Relaxed structures from a DFT study of N on O's site in amorphous In-Ga oxide (In:Ga = 1:1)

They can include metastable forms and reference structures, such as a clean host or a free molecule. Learned potentials proposed many of the starting structures, and made any amorphous part.

A periodic cell (Ga36In36NO107, charge +1), relaxed in r2SCAN:
180
Lattice="13.2311 0 0 0 13.2311 0 0 0 13.2311" pbc="T T T"
In 2.985 0.671 0.019
Ga 0.847 3.43 0.02
O 6.779 6.976 0.176
In 11.324 1.042 0.301
O 6.625 3.936 0.276
In 4.803 10.491 0.323
O 9.065 4.95 0.364
In 10.956 4.228 0.839
O 1.801 4.703 0.904
O 12.472 5.529 0.908
O 4.243 8.563 0.87
O 12.85 2.498 1.033
O 9.303 11.799 1.093
O 4.461 5.808 1.164
Ga 0.234 9.063 1.183
O 1.752 7.598 1.28
O 6.283 11.428 1.409
In 5.788 2.406 1.535
O 12.4 13.004 1.501
Ga 7.756 4.768 1.608
O 11.846 10.066 1.628
O 9.835 1.313 1.904
In 5.651 7.368 1.941
In 7.971 10.267 1.855
O 2.321 0.536 2.035
Ga 3.295 4.679 1.979
O 3.891 2.993 2.194
Ga 2.976 8.793 2.301
O 1.495 9.914 2.286
In 0.656 6.021 2.368
O 5.056 0.735 2.611
Ga 9.401 12.878 2.553
O 7.133 6.117 2.743
O 3.994 10.493 2.702
Ga 12.115 11.54 2.719
In 0.173 1.155 2.783
O 10.327 4.045 2.834
O 12.857 7.928 2.77
Ga 11.053 8.716 2.794
In 2.307 11.763 2.763
Ga 6.014 12.491 2.873
N 7.138 3.488 2.974
O 9.324 9.324 3.014
O 6.648 8.907 3.152
Ga 3.362 1.62 3.329
O 10.271 6.962 3.291
O 2.406 5.352 3.428
O 7.823 12.374 3.448
Ga 10.118 2.314 3.47
O 4.009 7.838 3.615
O 0.4 12.204 3.637
O 8.021 2.586 3.669
O 10.669 12.219 3.705
O 1.632 2.189 3.97
O 12.756 5.349 4.024
Ga 10.932 5.404 3.965
In 8.391 7.685 3.973
O 11.869 1.764 4.09
O 11.82 9.854 4.213
Ga 6.572 4.928 4.253
In 5.115 9.757 4.372
Ga 0.051 8.626 4.479
O 5.498 11.954 4.618
O 4.769 5.003 4.698
Ga 3.353 6.349 4.676
O 2.681 12.383 4.802
O 9.485 1.353 4.992
O 1.469 7.202 4.957
O 4.17 1.584 5.051
O 7.592 6.191 5.224
O 1.231 9.817 5.206
In 11.119 0.188 5.419
Ga 1.1 11.627 5.501
Ga 7.93 2.137 5.594
O 10.47 4.782 5.648
Ga 0.096 6.02 5.645
In 7.507 12.052 5.564
Ga 4.209 13.012 5.572
Ga 1.383 2.728 5.68
O 12.245 7.698 5.799
O 9.251 8.556 5.786
O 6.847 3.664 5.876
In 10.733 10.035 5.923
In 4.68 3.405 6.115
O 3.957 9.708 6.089
O 6.801 10.116 6.156
O 12.71 12.297 6.156
O 6.981 0.722 6.283
O 0.093 3.938 6.27
O 9.499 11.81 6.38
In 8.575 4.976 6.534
O 3.531 6.786 6.526
In 2.285 8.529 6.509
O 2.664 3.572 6.747
In 11.374 3.292 6.903
O 1.444 1.303 6.957
Ga 8.012 8.899 7.038
O 9.202 2.973 7.192
O 11.692 1.261 7.27
O 1.582 11.458 7.419
O 4.486 12.761 7.356
Ga 0.033 0.25 7.499
O 0.353 6.339 7.452
In 5.224 9.432 7.626
O 11.916 9.854 7.647
Ga 12.555 7.933 7.667
O 6.651 7.974 7.813
O 4.627 2.423 8.028
In 6.037 0.752 8.219
Ga 2.771 2.045 8.192
O 1.018 8.832 8.156
Ga 9.001 11.673 8.226
In 0.83 4.533 8.294
O 8.684 5.854 8.311
Ga 3.839 6.317 8.303
O 8.864 9.799 8.394
O 5.42 5.32 8.468
O 7.305 12.234 8.546
Ga 0.225 10.711 8.591
O 11.999 4.131 8.776
In 3.129 11.976 8.766
O 3.802 8.13 8.918
O 7.027 2.511 8.999
Ga 8.849 2.64 8.97
O 11.307 7.589 8.985
O 13.087 12.549 9.078
O 2.546 5.377 9.167
O 4.849 10.554 9.341
O 10.424 11.666 9.303
Ga 5.744 3.78 9.448
In 7.045 6.588 9.36
O 2.591 0.627 9.452
O 1.639 2.907 9.47
In 10.642 9.518 9.552
O 9.491 1.054 9.679
In 10.136 6.065 9.768
In 11.389 0.069 10.05
In 1.728 8.622 10.128
O 2.007 10.836 10.134
O 9.556 3.836 10.173
O 12.85 9.681 10.185
O 5.501 0.234 10.281
In 6.415 11.601 10.405
O 8.721 7.51 10.491
Ga 4.707 8.972 10.564
Ga 1.282 1.296 10.688
O 12.64 1.584 10.769
O 4.705 3.102 10.808
In 11.734 3.513 10.797
O 6.893 4.831 10.768
O 5.882 7.57 10.8
In 2.663 4.152 10.928
Ga 8.757 0.527 11.311
O 11.156 5.49 11.447
O 1.305 7.062 11.381
Ga 5.667 1.633 11.466
O 8.107 12.055 11.495
O 3.227 8.95 11.627
O 10.642 10.203 11.621
O 0.396 4.315 11.67
O 3.762 5.662 11.749
O 7.553 1.812 11.833
O 5.864 10.061 11.754
Ga 1.856 11.365 11.927
In 8.413 3.773 11.97
In 7.538 8.274 12.003
Ga 12.364 9.742 11.996
O 10.402 13.127 12.032
O 1.429 13.162 11.961
O 2.115 2.404 12.23
In 12.831 6.346 12.237
In 5.662 5.502 12.423
O 10.564 2.806 12.566
Ga 9.403 11.182 12.576
In 2.913 7.194 12.825
O 0.622 10.387 12.85
O 12.415 8.226 13.041
O 4.966 1.3 13.114
O 3.266 11.751 13.128
O 8.416 9.658 13.157

A periodic cell (Ga36In36NO107, charge +1), relaxed in HSE06:
180
Lattice="13.2311 0 0 0 13.2311 0 0 0 13.2311" pbc="T T T"
In 2.992 0.663 0.015
Ga 0.861 3.426 0.022
O 6.742 6.972 0.176
In 11.334 1.066 0.311
O 6.619 3.919 0.278
In 4.793 10.483 0.329
O 9.039 4.94 0.365
In 10.936 4.277 0.836
O 12.471 5.541 0.903
O 4.241 8.547 0.86
O 12.897 2.462 1.028
O 1.784 4.681 0.953
O 9.282 11.767 1.087
O 4.515 5.746 1.227
Ga 0.221 9.063 1.186
O 1.752 7.579 1.268
O 6.274 11.381 1.438
In 5.768 2.416 1.548
O 12.394 13.006 1.494
Ga 7.731 4.764 1.611
O 11.847 10.056 1.652
In 7.964 10.229 1.833
O 9.831 1.292 1.895
O 2.341 0.505 2.031
Ga 3.287 4.67 2.004
In 5.639 7.351 1.956
O 3.881 2.981 2.215
O 1.507 9.906 2.247
Ga 2.969 8.772 2.287
In 0.653 6.014 2.375
Ga 9.4 12.856 2.536
O 5.078 0.73 2.599
O 7.139 6.118 2.749
O 3.978 10.472 2.697
Ga 12.117 11.551 2.702
In 0.192 1.145 2.76
O 10.347 4.042 2.83
O 12.865 7.928 2.779
Ga 11.051 8.707 2.814
In 2.303 11.741 2.77
Ga 6.032 12.49 2.871
N 7.127 3.48 2.973
O 9.305 9.274 2.971
O 6.635 8.885 3.167
Ga 3.362 1.595 3.326
O 10.279 6.952 3.319
Ga 10.131 2.308 3.442
O 2.404 5.36 3.445
O 7.829 12.389 3.457
O 8.007 2.581 3.639
O 3.996 7.827 3.607
O 0.405 12.186 3.621
O 10.671 12.216 3.695
O 11.876 1.739 4.036
O 1.634 2.152 3.979
Ga 10.938 5.392 3.981
O 12.761 5.358 4.034
In 8.394 7.666 3.979
O 11.792 9.825 4.237
Ga 6.582 4.915 4.259
In 5.1 9.75 4.35
Ga 0.032 8.61 4.5
O 5.499 11.937 4.605
O 4.783 4.998 4.721
Ga 3.36 6.344 4.687
O 2.684 12.357 4.801
O 9.514 1.408 4.995
O 4.182 1.555 5.038
O 1.459 7.199 4.983
O 7.629 6.155 5.218
O 1.219 9.81 5.199
In 11.136 0.208 5.381
Ga 7.918 2.121 5.549
Ga 1.095 11.618 5.495
In 7.505 12.044 5.557
Ga 4.211 12.989 5.569
Ga 1.385 2.718 5.681
O 10.48 4.776 5.662
Ga 0.097 6.015 5.663
O 12.243 7.682 5.82
O 9.222 8.586 5.777
O 6.858 3.642 5.869
In 10.713 10.041 5.934
In 4.686 3.371 6.091
O 3.974 9.669 6.074
O 12.719 12.316 6.134
O 6.798 10.145 6.193
O 7.002 0.708 6.28
O 0.108 3.934 6.28
O 9.487 11.805 6.378
O 3.516 6.784 6.531
In 2.281 8.533 6.499
In 8.59 4.963 6.553
O 2.684 3.546 6.73
In 11.38 3.305 6.925
O 1.443 1.304 6.962
Ga 8.008 8.929 7.052
O 11.7 1.278 7.21
O 9.227 3 7.23
O 1.585 11.441 7.414
O 4.488 12.762 7.355
Ga 0.018 0.266 7.483
O 0.316 6.317 7.476
In 5.221 9.434 7.623
O 11.915 9.865 7.634
Ga 12.545 7.924 7.679
O 6.657 7.994 7.824
O 4.639 2.414 8.008
O 1.011 8.823 8.141
In 6.045 0.758 8.217
Ga 2.782 2.046 8.181
Ga 8.998 11.689 8.225
In 0.833 4.527 8.306
O 8.667 5.841 8.331
Ga 3.832 6.325 8.305
O 8.885 9.815 8.397
O 5.413 5.338 8.498
Ga 0.218 10.724 8.567
O 7.318 12.261 8.578
O 12.028 4.091 8.791
In 3.118 11.988 8.753
O 3.792 8.142 8.909
O 7.032 2.522 9.006
Ga 8.855 2.66 8.992
O 11.273 7.62 8.986
O 13.069 12.557 9.051
O 2.549 5.377 9.174
O 4.861 10.564 9.325
O 10.423 11.7 9.3
O 2.59 0.63 9.438
In 7.026 6.597 9.364
O 1.667 2.915 9.467
Ga 5.756 3.792 9.455
In 10.671 9.569 9.534
O 9.514 1.082 9.7
In 10.108 6.101 9.789
In 11.399 0.081 10.069
In 1.73 8.648 10.102
O 2.018 10.848 10.127
O 9.551 3.853 10.207
O 12.852 9.706 10.168
O 5.513 0.253 10.283
In 6.41 11.626 10.416
O 8.673 7.471 10.519
Ga 4.704 9.009 10.553
Ga 1.296 1.31 10.686
O 12.656 1.598 10.746
O 4.706 3.108 10.798
In 11.743 3.529 10.81
O 6.865 4.844 10.796
O 5.868 7.608 10.785
In 2.678 4.147 10.924
Ga 8.77 0.537 11.316
O 11.185 5.518 11.415
O 1.285 7.105 11.36
Ga 5.67 1.645 11.47
O 8.115 12.068 11.494
O 3.219 8.964 11.604
O 10.648 10.214 11.613
O 0.407 4.325 11.685
O 7.56 1.821 11.831
O 3.726 5.644 11.828
O 5.84 10.1 11.754
Ga 1.86 11.373 11.92
In 8.385 3.786 11.969
In 7.504 8.253 12.008
Ga 12.371 9.748 11.983
O 1.457 13.173 11.951
O 10.415 13.16 12.04
O 2.127 2.409 12.225
In 12.844 6.353 12.237
In 5.633 5.481 12.462
O 10.612 2.839 12.591
Ga 9.386 11.165 12.566
In 2.881 7.239 12.788
O 0.616 10.404 12.834
O 12.428 8.236 13.03
O 4.956 1.322 13.112
O 8.388 9.647 13.13
O 3.282 11.751 13.105

A periodic cell (Ga36In36NO107, net moment 1 μB), relaxed in r2SCAN:
180
Lattice="13.2311 0 0 0 13.2311 0 0 0 13.2311" pbc="T T T"
O 8.238 9.637 0.018
O 3.21 11.753 0.022
In 3.046 0.702 0.082
Ga 0.874 3.41 0.075
O 6.745 3.892 0.125
O 6.884 6.729 0.239
In 11.259 1.082 0.311
O 9.157 5.111 0.282
In 4.843 10.584 0.453
In 10.983 4.311 0.845
O 4.303 8.545 0.826
O 12.546 5.565 0.916
O 12.77 2.563 1.046
O 1.87 4.609 1.013
O 9.3 11.814 1.105
Ga 0.244 9.146 1.197
O 4.667 5.645 1.29
O 1.813 7.588 1.297
Ga 7.697 5.202 1.367
O 6.296 11.626 1.453
In 5.973 2.476 1.587
O 11.847 10.103 1.636
O 12.259 13.046 1.551
O 1.978 0.719 1.871
O 9.775 1.338 1.917
Ga 3.397 4.587 2.048
In 5.622 7.405 2.007
In 7.9 10.366 1.998
O 1.547 9.989 2.227
O 4.033 2.893 2.274
Ga 2.989 8.817 2.293
In 0.745 6.014 2.387
O 4.225 0.059 2.552
In 2.451 11.897 2.649
Ga 9.357 12.884 2.6
N 7.133 3.909 2.726
O 4.019 10.412 2.678
In 0.123 1.157 2.784
O 10.368 4.08 2.844
O 7.234 6.395 2.813
O 12.901 7.957 2.751
Ga 11.072 8.719 2.778
Ga 12.094 11.569 2.753
O 9.334 9.266 2.913
Ga 5.963 12.72 2.924
O 6.701 1.212 3.155
O 6.63 8.997 3.21
Ga 3.269 1.535 3.291
O 10.338 6.974 3.338
Ga 10.306 2.349 3.39
O 2.487 5.298 3.476
O 7.905 12.085 3.516
O 4.022 7.833 3.61
O 0.441 12.198 3.566
O 10.663 12.288 3.775
O 1.612 2.182 3.996
O 12.824 5.343 4.019
Ga 10.993 5.424 4.008
In 8.461 7.728 4.042
O 11.877 1.779 4.183
Ga 6.677 5.021 4.221
O 11.82 9.869 4.202
In 5.097 9.817 4.395
Ga 0.044 8.626 4.468
O 5.5 11.965 4.644
O 9.227 1.577 4.682
O 4.881 5.08 4.744
Ga 3.413 6.354 4.686
Ga 7.387 1.798 4.821
O 2.651 12.376 4.799
O 1.518 7.205 4.921
O 4.221 1.575 4.991
O 1.193 9.818 5.231
O 7.743 6.119 5.288
Ga 1.029 11.644 5.386
In 10.913 0.314 5.495
O 6.895 3.458 5.556
Ga 0.167 6.022 5.647
In 7.481 11.947 5.597
Ga 4.187 13.008 5.551
Ga 1.414 2.751 5.692
O 10.56 4.78 5.671
O 12.283 7.659 5.776
O 9.287 8.74 5.779
In 10.79 10.247 5.914
In 4.723 3.388 6.038
O 3.95 9.72 6.13
O 12.592 12.295 6.053
O 6.944 0.639 6.189
O 6.776 10.077 6.221
O 0.173 4.01 6.307
In 8.618 4.73 6.516
O 3.556 6.808 6.543
In 2.28 8.523 6.489
O 9.503 11.945 6.451
O 2.73 3.574 6.727
O 1.432 1.344 6.966
In 11.482 3.345 6.974
Ga 8.051 8.917 7.074
O 11.732 1.274 7.238
O 9.439 2.979 7.314
Ga 0.063 0.173 7.416
O 1.478 11.604 7.38
O 4.456 12.832 7.356
O 0.472 6.425 7.45
Ga 12.566 7.971 7.628
O 11.92 9.872 7.632
In 5.224 9.385 7.665
O 6.702 7.965 7.843
O 4.678 2.479 8.024
O 1.037 8.915 8.146
In 6.074 0.79 8.173
Ga 2.804 2.073 8.175
In 0.898 4.616 8.33
O 8.703 5.791 8.256
Ga 3.898 6.332 8.311
Ga 9.012 11.736 8.313
O 8.85 9.851 8.433
O 5.47 5.339 8.466
Ga 0.195 10.743 8.601
O 7.3 12.278 8.567
In 3.098 11.999 8.718
O 12.078 4.245 8.83
O 7.087 2.547 8.928
O 11.316 7.591 8.925
Ga 8.913 2.611 8.995
O 3.861 8.123 8.972
O 13.068 12.579 9.061
O 2.62 5.403 9.209
O 4.85 10.58 9.333
O 2.621 0.66 9.428
Ga 5.785 3.777 9.419
In 7.113 6.586 9.367
O 10.459 11.648 9.356
O 1.688 2.949 9.47
O 9.492 0.982 9.645
In 10.618 9.489 9.57
In 10.216 5.988 9.662
In 11.421 0.093 10.064
In 1.762 8.664 10.092
O 1.983 10.875 10.114
O 9.633 3.806 10.196
O 12.8 9.707 10.187
O 5.528 0.332 10.293
In 6.37 11.672 10.433
O 8.828 7.469 10.486
Ga 4.774 9.046 10.646
Ga 1.333 1.323 10.682
O 6.946 4.858 10.729
O 12.687 1.623 10.763
In 11.801 3.544 10.84
O 4.781 3.178 10.866
O 5.992 7.654 10.879
In 2.675 4.166 10.968
Ga 8.784 0.48 11.303
O 1.314 7.108 11.345
O 11.22 5.533 11.405
Ga 5.728 1.681 11.532
O 8.129 12.013 11.486
O 3.214 9.015 11.604
O 0.456 4.344 11.73
O 10.56 10.113 11.687
O 7.622 1.803 11.795
O 3.73 5.687 11.847
O 5.748 10.229 11.809
Ga 1.88 11.392 11.94
O 1.529 13.194 11.93
In 8.489 3.778 11.979
Ga 12.335 9.773 12.002
O 10.441 13.17 12.012
In 7.714 8.082 12.098
O 2.157 2.427 12.245
In 12.863 6.387 12.245
In 5.636 5.375 12.377
O 10.559 2.868 12.591
Ga 9.308 11.086 12.64
In 2.905 7.299 12.788
O 0.588 10.456 12.828
O 12.459 8.263 13.06
O 5.057 1.341 13.208

A periodic cell (Ga36In36NO107, net moment 1 μB), relaxed in HSE06:
180
Lattice="13.2311 0 0 0 13.2311 0 0 0 13.2311" pbc="T T T"
O 8.201 9.611 0.005
O 3.202 11.76 0.029
In 3.042 0.705 0.076
Ga 0.879 3.417 0.073
O 6.738 3.856 0.132
O 6.843 6.694 0.239
In 11.272 1.11 0.308
O 9.13 5.103 0.289
In 4.822 10.588 0.463
In 10.969 4.351 0.841
O 4.308 8.539 0.83
O 12.547 5.572 0.904
O 12.794 2.549 1.036
O 1.854 4.583 1.06
O 9.282 11.779 1.087
Ga 0.231 9.153 1.199
O 4.69 5.598 1.334
O 1.82 7.568 1.29
Ga 7.663 5.196 1.367
O 6.283 11.592 1.475
O 12.268 13.06 1.531
In 5.96 2.463 1.604
O 11.849 10.1 1.66
O 1.996 0.707 1.869
O 9.772 1.317 1.897
In 5.598 7.383 2.022
In 7.889 10.344 1.995
Ga 3.388 4.575 2.077
O 1.56 9.986 2.185
O 4.034 2.883 2.3
Ga 2.983 8.803 2.284
In 0.743 6.013 2.387
O 4.225 0.042 2.572
Ga 9.358 12.861 2.569
N 7.108 3.906 2.725
O 4.003 10.4 2.682
Ga 12.108 11.591 2.724
In 2.452 11.887 2.651
In 0.142 1.16 2.756
O 10.387 4.066 2.834
O 7.223 6.392 2.814
O 12.906 7.963 2.758
Ga 11.069 8.72 2.797
O 9.316 9.22 2.877
Ga 5.963 12.709 2.928
O 6.706 1.198 3.153
O 6.615 8.985 3.214
Ga 3.273 1.516 3.3
Ga 10.309 2.33 3.363
O 10.344 6.964 3.353
O 2.482 5.309 3.491
O 7.915 12.071 3.505
O 0.454 12.184 3.548
O 4.009 7.82 3.604
O 10.672 12.286 3.739
O 1.617 2.153 4.005
Ga 10.996 5.41 4.009
O 12.825 5.361 4.022
In 8.459 7.701 4.027
O 11.881 1.751 4.13
Ga 6.669 5.004 4.233
O 11.79 9.843 4.23
In 5.09 9.814 4.378
Ga 0.029 8.618 4.486
O 5.509 11.949 4.644
O 9.24 1.576 4.67
Ga 3.411 6.352 4.701
Ga 7.401 1.785 4.821
O 4.88 5.074 4.769
O 2.66 12.361 4.8
O 1.505 7.207 4.949
O 4.226 1.556 4.996
O 1.192 9.814 5.215
O 7.755 6.093 5.275
In 10.937 0.294 5.447
Ga 1.04 11.639 5.385
O 6.89 3.439 5.548
In 7.493 11.939 5.576
Ga 4.196 12.992 5.553
Ga 1.419 2.741 5.693
O 10.569 4.776 5.673
Ga 0.16 6.023 5.659
O 12.279 7.66 5.801
O 9.247 8.716 5.769
In 10.755 10.182 5.931
In 4.727 3.362 6.026
O 12.636 12.327 6.038
O 3.975 9.679 6.113
O 6.962 0.619 6.185
O 0.181 3.999 6.303
O 6.784 10.105 6.256
O 9.513 11.918 6.428
In 8.639 4.758 6.531
In 2.278 8.538 6.482
O 3.531 6.806 6.553
O 2.744 3.549 6.72
O 1.43 1.348 6.975
In 11.482 3.352 6.978
Ga 8.039 8.927 7.083
O 11.713 1.288 7.171
O 9.442 3.023 7.338
Ga 0.036 0.214 7.4
O 1.51 11.55 7.385
O 4.46 12.836 7.36
O 0.419 6.389 7.469
O 11.927 9.879 7.622
Ga 12.564 7.956 7.652
In 5.222 9.391 7.668
O 6.699 7.982 7.86
O 4.692 2.477 8.013
O 1.033 8.888 8.142
In 6.086 0.795 8.169
Ga 2.819 2.074 8.169
In 0.901 4.598 8.328
O 8.685 5.803 8.275
Ga 3.881 6.345 8.319
Ga 9.017 11.742 8.291
O 8.894 9.857 8.409
O 5.45 5.358 8.508
Ga 0.203 10.753 8.573
O 7.325 12.307 8.595
In 3.094 12.012 8.717
O 12.11 4.184 8.83
O 7.089 2.557 8.935
O 11.287 7.621 8.938
Ga 8.915 2.639 9.012
O 3.846 8.141 8.963
O 13.056 12.591 9.021
O 2.603 5.415 9.216
O 4.873 10.591 9.322
O 10.455 11.686 9.347
O 2.622 0.665 9.417
Ga 5.789 3.784 9.431
In 7.086 6.594 9.383
O 1.721 2.957 9.47
In 10.661 9.549 9.547
O 9.521 1.022 9.66
In 10.178 6.03 9.693
In 11.435 0.111 10.068
In 1.79 8.684 10.075
O 2.007 10.884 10.124
O 9.625 3.836 10.217
O 12.805 9.746 10.172
O 5.543 0.353 10.293
In 6.375 11.706 10.44
O 8.779 7.416 10.527
Ga 1.347 1.344 10.678
O 12.704 1.642 10.739
Ga 4.783 9.099 10.651
In 11.807 3.562 10.84
O 6.923 4.868 10.755
O 4.786 3.187 10.876
O 5.996 7.718 10.868
In 2.67 4.178 10.966
Ga 8.808 0.487 11.3
O 1.308 7.154 11.341
O 11.255 5.557 11.374
Ga 5.738 1.689 11.543
O 8.146 12.023 11.483
O 3.223 9.021 11.596
O 0.468 4.36 11.736
O 10.562 10.117 11.673
O 7.634 1.804 11.792
O 5.706 10.307 11.815
O 3.707 5.671 11.905
Ga 1.876 11.406 11.944
O 1.556 13.212 11.917
In 8.477 3.781 11.983
Ga 12.339 9.783 11.989
O 10.471 13.22 12.004
In 7.69 8.034 12.123
O 2.162 2.44 12.242
In 12.878 6.401 12.242
In 5.603 5.313 12.408
O 10.586 2.906 12.601
Ga 9.276 11.042 12.629
In 2.895 7.327 12.771
O 0.57 10.487 12.818
O 12.473 8.278 13.048
O 5.047 1.345 13.211

A periodic cell (Ga36In36NO107, charge -1), relaxed in r2SCAN:
180
Lattice="13.2311 0 0 0 13.2311 0 0 0 13.2311" pbc="T T T"
In 3.058 0.705 0.116
Ga 0.893 3.4 0.078
O 6.733 6.975 0.091
O 3.155 11.745 0.096
In 11.225 1.062 0.325
O 6.804 3.844 0.354
In 4.803 10.55 0.428
O 9.145 4.999 0.46
In 11.061 4.28 0.849
O 4.295 8.532 0.847
O 12.568 5.592 0.926
O 12.756 2.585 1.04
O 1.888 4.595 1.015
O 9.306 11.842 1.105
Ga 0.271 9.135 1.181
O 4.639 5.646 1.298
O 1.817 7.578 1.275
O 6.274 11.538 1.441
O 12.28 13.044 1.523
O 11.872 10.093 1.62
In 5.987 2.388 1.7
Ga 7.907 4.685 1.775
O 1.941 0.763 1.875
O 9.762 1.329 1.919
In 5.722 7.359 1.939
In 7.924 10.336 1.958
Ga 3.402 4.568 2.074
O 1.566 9.958 2.234
O 4.026 2.868 2.277
Ga 3.019 8.788 2.307
In 0.764 6.019 2.394
O 4.163 0.038 2.516
In 2.436 11.874 2.633
Ga 9.294 12.885 2.63
O 7.27 6.187 2.733
O 12.92 7.948 2.749
Ga 11.095 8.682 2.746
O 9.333 9.105 2.709
O 4.028 10.398 2.709
Ga 12.076 11.569 2.723
In 0.094 1.161 2.793
O 10.396 4.077 2.844
Ga 5.87 12.609 2.884
O 6.743 0.983 3.042
N 7.288 3.528 3.153
O 6.67 8.895 3.195
Ga 3.215 1.528 3.29
Ga 10.261 2.35 3.397
O 10.392 6.938 3.369
O 2.483 5.296 3.483
O 7.938 11.929 3.524
O 0.429 12.18 3.545
O 4.053 7.807 3.609
O 10.666 12.296 3.756
O 1.572 2.195 4.011
O 12.856 5.321 4.035
Ga 11.025 5.392 4.042
In 8.473 7.644 3.956
O 11.855 1.789 4.174
O 11.797 9.845 4.179
Ga 6.654 4.96 4.263
In 5.145 9.77 4.389
Ga 0.04 8.626 4.47
Ga 7.381 2.029 4.584
O 5.459 11.949 4.625
O 9.208 1.535 4.67
O 4.848 5.057 4.735
Ga 3.428 6.354 4.688
O 2.625 12.406 4.788
O 1.531 7.214 4.923
O 4.188 1.594 4.96
O 7.733 6.133 5.267
O 1.171 9.817 5.255
Ga 1.017 11.648 5.371
In 10.894 0.328 5.489
Ga 4.178 13.028 5.529
In 7.446 12.074 5.569
Ga 1.399 2.753 5.712
O 10.537 4.76 5.686
Ga 0.195 6.022 5.655
O 9.275 8.778 5.662
O 6.84 3.518 5.779
O 12.293 7.639 5.774
In 10.771 10.275 5.881
O 6.881 0.781 6.043
O 12.58 12.299 6.037
In 4.707 3.386 6.072
O 3.957 9.699 6.106
O 6.764 10.154 6.179
O 0.16 4.014 6.334
O 9.499 11.977 6.426
In 8.573 4.723 6.526
In 2.289 8.519 6.505
O 3.553 6.788 6.555
O 2.707 3.583 6.746
Ga 8.036 8.955 6.948
O 1.421 1.349 6.985
In 11.475 3.352 7.002
O 11.733 1.277 7.235
O 9.448 2.993 7.347
O 4.438 12.886 7.336
Ga 0.055 0.166 7.413
O 1.454 11.613 7.377
O 0.497 6.432 7.459
Ga 12.566 7.972 7.621
In 5.246 9.382 7.635
O 11.883 9.862 7.611
O 6.714 7.938 7.681
O 4.652 2.495 8.049
In 6.095 0.879 8.08
O 1.019 8.929 8.147
Ga 2.804 2.069 8.194
In 0.916 4.621 8.344
O 8.706 5.76 8.288
Ga 3.903 6.361 8.336
O 8.832 9.849 8.349
Ga 9.002 11.731 8.268
O 7.306 12.345 8.493
O 5.488 5.398 8.558
Ga 0.142 10.728 8.567
In 3.089 12.009 8.694
O 12.083 4.265 8.859
O 11.333 7.576 8.923
O 3.824 8.172 8.928
O 7.088 2.61 8.965
Ga 8.913 2.659 9.025
O 13.03 12.553 9.048
O 2.635 5.411 9.227
In 7.146 6.668 9.317
O 4.84 10.64 9.25
O 2.595 0.654 9.436
O 10.412 11.628 9.362
O 1.706 2.964 9.5
Ga 5.851 3.865 9.53
In 10.538 9.438 9.585
O 9.51 1.03 9.665
In 10.237 5.981 9.68
In 11.4 0.073 10.061
In 1.725 8.693 10.117
O 2.013 10.891 10.141
O 5.545 0.398 10.239
O 9.631 3.837 10.241
O 12.791 9.701 10.18
O 8.923 7.58 10.437
In 6.357 11.74 10.365
O 6.114 7.942 10.62
Ga 4.738 9.154 10.583
Ga 1.337 1.341 10.699
O 12.683 1.608 10.751
O 6.981 4.933 10.846
O 4.818 3.21 10.923
In 11.806 3.537 10.856
In 2.725 4.189 10.987
Ga 8.768 0.528 11.296
O 1.344 7.09 11.345
O 8.103 12.068 11.444
Ga 5.728 1.677 11.543
O 11.209 5.531 11.457
O 3.226 9.001 11.597
O 0.455 4.339 11.741
O 10.556 10.143 11.682
O 7.62 1.852 11.815
O 3.838 5.704 11.827
O 5.64 10.373 11.758
In 8.505 3.811 12.05
In 7.705 8.19 12.007
Ga 12.32 9.782 11.997
Ga 1.873 11.415 11.954
O 1.537 13.217 11.954
O 10.411 13.151 12.016
O 2.179 2.438 12.248
In 12.886 6.387 12.247
O 10.566 2.848 12.59
In 5.694 5.329 12.573
Ga 9.312 11.17 12.61
In 2.959 7.28 12.788
O 0.584 10.455 12.817
O 12.465 8.265 13.043
O 5.062 1.323 13.214
O 8.201 9.746 13.16
